Relaxed structures: Fm-3m ZrN(100) on Pm-3n Nb3Ge(100)

5 cells of ZrN(100) on 2 of Nb3Ge(100), with [031] along [011]; the film is strained by +0.2% and +0.2% in the plane and +0.2% along its normal. The learned potential PET-MAD placed the film on the substrate, for up to three pairs of terminations. DFT then relaxed up to 6 Å on each side of the interface, with the rest of the substrate held and the rest of the film rigid, and the same atoms of each slab alone.

The interface (10 Ge, 30 N, 30 Nb and 30 Zr atoms), relaxed in r2SCAN+rVV10:
100
Lattice="5.1336 5.1336 0 -5.1336 5.1336 0 0 0 38.4" pbc="T T F"
Ge -2.564 2.573 6.791
Ge 2.569 2.573 6.791
Nb -3.899 5.131 6.804
Nb -1.23 5.136 6.806
Nb 1.235 5.131 6.804
Nb 3.904 5.136 6.806
Nb 0.003 2.568 7.784
Nb 0.003 7.701 7.784
Nb -2.566 3.854 9.223
Nb 2.568 3.854 9.223
Nb -2.566 6.415 9.221
Nb 2.567 6.415 9.221
Ge 0 5.132 9.288
Ge 0 10.265 9.288
Nb -0.001 2.565 10.473
Nb -0.001 7.699 10.473
Ge -2.567 2.567 11.778
Ge 2.567 2.567 11.778
Nb -3.85 5.134 11.778
Nb -1.283 5.134 11.778
Nb 1.283 5.134 11.778
Nb 3.85 5.134 11.778
Nb -0.002 2.587 13.088
Nb -0.001 7.671 13.106
Ge -0.019 5.116 14.338
Nb -2.575 6.399 14.324
Nb 2.562 6.423 14.322
Ge 0.004 10.25 14.253
Nb -2.538 3.83 14.354
Nb 2.581 3.849 14.351
Nb 0.027 2.627 15.655
Nb 0.003 7.588 15.692
Nb -3.758 5.053 16.7
Nb 3.713 5.226 16.663
Ge -2.551 7.63 16.868
Ge -2.557 2.578 16.959
Nb -1.133 5.11 17.022
Nb 1.291 4.848 17.735
Nb 0.199 1.893 18.12
Nb -0.333 8.551 18.147
Zr 2.476 2.667 20.017
Zr -0.647 3.749 20.132
Zr -3.605 4.727 20.115
N 1.443 4.766 20.089
Zr 3.434 5.806 20.082
N 0.414 1.654 20.227
N -1.651 5.761 20.234
Zr 0.419 6.768 20.16
N -0.609 8.854 20.249
N -2.663 2.699 20.291
Zr 0.416 1.66 22.42
N 2.464 2.693 22.381
N -0.605 3.718 22.416
N -3.694 4.742 22.407
Zr 1.455 4.74 22.408
N 3.499 5.768 22.398
N 0.415 6.789 22.428
Zr -0.616 8.852 22.423
Zr -2.665 2.687 22.476
Zr -1.644 5.769 22.47
N 0.417 1.658 24.741
N -2.663 2.685 24.741
Zr 2.47 2.685 24.741
Zr -0.61 3.712 24.741
Zr -3.69 4.738 24.741
N 1.444 4.738 24.741
N -1.637 5.765 24.741
Zr 3.497 5.765 24.741
Zr 0.417 6.792 24.741
N -0.61 8.845 24.741
Zr 0.417 1.658 27.035
Zr -2.663 2.685 27.035
N 2.47 2.685 27.035
N -0.61 3.712 27.035
N -3.69 4.738 27.035
Zr 1.444 4.738 27.035
Zr -1.637 5.765 27.035
N 3.497 5.765 27.035
N 0.417 6.792 27.035
Zr -0.61 8.845 27.035
N 0.418 1.657 29.342
N -2.662 2.684 29.342
Zr 2.469 2.684 29.309
Zr -0.611 3.711 29.309
Zr -3.691 4.738 29.309
N 1.445 4.737 29.342
N -1.635 5.764 29.342
Zr 3.496 5.764 29.309
Zr 0.416 6.791 29.309
N -0.608 8.844 29.342
Zr 0.417 1.658 31.492
Zr -2.663 2.685 31.492
Zr 1.444 4.738 31.492
Zr -1.636 5.765 31.492
Zr -0.609 8.845 31.492
N 2.473 2.685 31.691
N -0.607 3.711 31.691
N -3.687 4.738 31.691
N 3.5 5.765 31.691
N 0.42 6.792 31.691

The strained slab of Fm-3m ZrN(100) alone (30 N and 30 Zr atoms), relaxed in r2SCAN+rVV10:
60
Lattice="5.1336 5.1336 0 -5.1336 5.1336 0 0 0 25.6" pbc="T T F"
N 0.506 1.539 7.046
N 1.532 4.619 7.046
N -1.548 5.646 7.046
N 2.559 7.699 7.046
N -0.521 8.726 7.046
Zr 2.559 2.565 7.187
Zr -0.521 3.592 7.187
Zr -3.601 4.619 7.187
Zr 3.586 5.646 7.187
Zr 0.506 6.672 7.187
N 2.559 2.566 9.328
N -0.521 3.592 9.328
N -3.601 4.619 9.328
N 3.586 5.646 9.328
N 0.505 6.673 9.328
Zr 0.505 1.539 9.402
Zr 1.532 4.619 9.402
Zr -1.548 5.646 9.402
Zr 2.559 7.699 9.402
Zr -0.521 8.726 9.402
N 0.505 1.539 11.653
Zr 2.559 2.566 11.653
Zr -0.521 3.592 11.653
Zr -3.602 4.619 11.653
N 1.532 4.619 11.653
N -1.548 5.646 11.653
Zr 3.585 5.646 11.653
Zr 0.505 6.673 11.653
N 2.559 7.699 11.653
N -0.521 8.726 11.653
Zr 0.505 1.539 13.947
N 2.559 2.566 13.947
N -0.521 3.592 13.947
N -3.602 4.619 13.947
Zr 1.532 4.619 13.947
Zr -1.548 5.646 13.947
N 3.585 5.646 13.947
N 0.505 6.673 13.947
Zr 2.559 7.699 13.947
Zr -0.521 8.726 13.947
Zr 2.558 2.565 16.221
Zr -0.522 3.592 16.221
Zr -3.603 4.618 16.221
Zr 3.584 5.645 16.221
Zr 0.504 6.672 16.221
N 0.507 1.538 16.254
N 1.534 4.618 16.254
N -1.547 5.644 16.254
N 2.56 7.698 16.254
N -0.52 8.725 16.254
Zr 0.506 1.539 18.404
Zr 1.533 4.619 18.404
Zr -1.548 5.646 18.404
Zr 2.559 7.699 18.404
Zr -0.521 8.726 18.404
N 2.562 2.565 18.604
N -0.518 3.592 18.604
N -3.599 4.619 18.604
N 3.588 5.646 18.604
N 0.508 6.672 18.604

The interface (10 Ge, 30 N, 30 Nb and 30 Zr atoms), relaxed in r2SCAN+rVV10:
100
Lattice="5.1336 5.1336 0 -5.1336 5.1336 0 0 0 40.32" pbc="T T F"
Nb -0.009 2.557 7.453
Nb -0.009 7.691 7.453
Nb -2.568 3.801 8.712
Nb 2.565 3.801 8.712
Ge -0.005 5.129 8.666
Ge 5.128 5.129 8.666
Nb -2.57 6.461 8.723
Nb 2.564 6.461 8.723
Nb 0.004 2.564 9.849
Nb 0.004 7.698 9.849
Nb -3.842 5.132 11.198
Nb -1.29 5.132 11.2
Nb 1.292 5.132 11.198
Nb 3.844 5.132 11.2
Ge -2.564 2.565 11.287
Ge -2.564 7.698 11.287
Nb 0.003 2.566 12.487
Nb 0.003 7.699 12.487
Ge 0 0 13.786
Nb -2.567 3.85 13.786
Nb 2.567 3.85 13.786
Ge 0 5.134 13.786
Nb -2.567 6.417 13.786
Nb 2.567 6.417 13.786
Nb 0.04 2.58 15.111
Nb -0.025 7.698 15.19
Ge 2.615 7.623 16.166
Nb 3.798 5.093 16.274
Nb -3.865 5.183 16.289
Nb -1.282 5.159 16.306
Ge 2.565 2.574 16.425
Nb 1.265 5.152 16.416
Nb 0.009 2.578 17.787
Nb -0.188 7.533 17.987
Nb -2.758 3.801 18.439
Ge -0.124 10.12 18.572
Ge -0.153 5.033 18.828
Nb -2.915 6.323 19.043
Nb 2.505 3.949 19.137
Nb 3.03 6.733 19.174
Zr 0.434 2.932 21.136
N -1.619 1.847 21.348
Zr -2.59 3.971 21.349
Zr 4.635 4.932 21.282
N -3.587 6.048 21.348
N 2.531 3.952 21.377
Zr 1.396 5.981 21.367
Zr -1.498 7.04 21.367
N 0.475 8.054 21.521
N -0.569 4.938 21.57
Zr -1.565 1.885 23.626
N 0.475 2.902 23.597
N -2.606 3.938 23.627
Zr 2.513 3.942 23.607
N 4.583 4.978 23.609
Zr -3.625 6.014 23.634
N 1.51 5.996 23.64
N -1.58 7.032 23.642
Zr -0.552 4.948 23.709
Zr 0.483 8.052 23.698
N -1.577 1.889 25.96
Zr 0.476 2.916 25.96
Zr -2.604 3.943 25.96
N 2.53 3.943 25.96
N -0.55 4.97 25.96
Zr 4.583 4.97 25.96
N -3.63 5.996 25.96
Zr 1.503 5.996 25.96
Zr -1.577 7.023 25.96
N 0.476 8.05 25.96
Zr -1.577 1.889 28.254
N 0.476 2.916 28.254
N -2.604 3.943 28.254
Zr 2.53 3.943 28.254
Zr -0.55 4.97 28.254
N 4.583 4.97 28.254
Zr -3.63 5.996 28.254
N 1.503 5.996 28.254
N -1.577 7.023 28.254
Zr 0.476 8.05 28.254
Zr 0.475 2.915 30.528
Zr -2.605 3.942 30.528
Zr 4.582 4.969 30.528
Zr 1.502 5.995 30.528
Zr -1.578 7.022 30.528
N -1.575 1.888 30.561
N 2.531 3.941 30.561
N -0.549 4.968 30.561
N -3.629 5.995 30.561
N 0.478 8.048 30.561
Zr -1.576 1.889 32.711
Zr 2.53 3.943 32.711
Zr -0.55 4.97 32.711
Zr -3.63 5.996 32.711
Zr 0.477 8.05 32.711
N 0.479 2.916 32.911
N -2.601 3.942 32.911
N 4.586 4.969 32.911
N 1.506 5.996 32.911
N -1.574 7.023 32.911
